Relaxed crystal structures

Sb2Te2S (R-3m), relaxed in rev-vdW-DF2:
{"group": "R-3m", "cell": {"a": 4.178, "c": 29.603}, "sites": [["Sb", "6c", 0, 0, 0.3897], ["Te", "6c", 0, 0, 0.2173], ["S", "3a", 0, 0, 0]]}

InSbS (R-3m), relaxed in r2SCAN+rVV10:
{"group": "R-3m", "cell": {"a": 3.977, "c": 38.932}, "sites": [["In", "6c", 0, 0, 0.0359], ["S", "6c", 0, 0, 0.3977], ["Sb", "6c", 0, 0, 0.1455]]}

Tl2Sb4S (R-3m), relaxed in r2SCAN+rVV10:
{"group": "R-3m", "cell": {"a": 4.298, "c": 40.04}, "sites": [["Tl", "6c", 0, 0, 0.2945], ["Sb", "6c", 0, 0, 0.4336], ["Sb", "6c", 0, 0, 0.1381], ["S", "3a", 0, 0, 0]]}

Tl2Sb2S (R-3m), relaxed in r2SCAN+rVV10:
{"group": "R-3m", "cell": {"a": 4.251, "c": 29.299}, "sites": [["Tl", "6c", 0, 0, 0.3873], ["Sb", "6c", 0, 0, 0.1929], ["S", "3a", 0, 0, 0]]}

Tl2Sb4S (P-3m1), relaxed in r2SCAN+rVV10:
{"group": "P-3m1", "cell": {"a": 4.176, "c": 14.694}, "sites": [["Tl", "2d", "1/3", "2/3", 0.1127], ["Sb", "2c", 0, 0, 0.3092], ["Sb", "2d", "1/3", "2/3", 0.4168], ["S", "1a", 0, 0, 0]]}

Tl2Sb4S (R-3m), relaxed in r2SCAN+rVV10:
{"group": "R-3m", "cell": {"a": 4.098, "c": 47.133}, "sites": [["Tl", "6c", 0, 0, 0.2975], ["Sb", "6c", 0, 0, 0.0986], ["Sb", "6c", 0, 0, 0.2002], ["S", "3a", 0, 0, 0]]}

Sb2Po2S (R-3m), relaxed in r2SCAN+rVV10:
{"group": "R-3m", "cell": {"a": 4.23, "c": 30.106}, "sites": [["Sb", "6c", 0, 0, 0.3873], ["Po", "6c", 0, 0, 0.2189], ["S", "3a", 0, 0, 0]]}

LaSbS (P21/m), relaxed in r2SCAN+rVV10:
{"group": "P2_1/m", "cell": {"a": 4.178, "b": 4.173, "c": 9.041, "beta": 89.73}, "sites": [["La", "2e", 0.2534, 0.25, 0.3066], ["S", "2e", 0.2488, 0.25, 0.6285], ["Sb", "2e", 0.7594, 0.25, 0.0004]]}
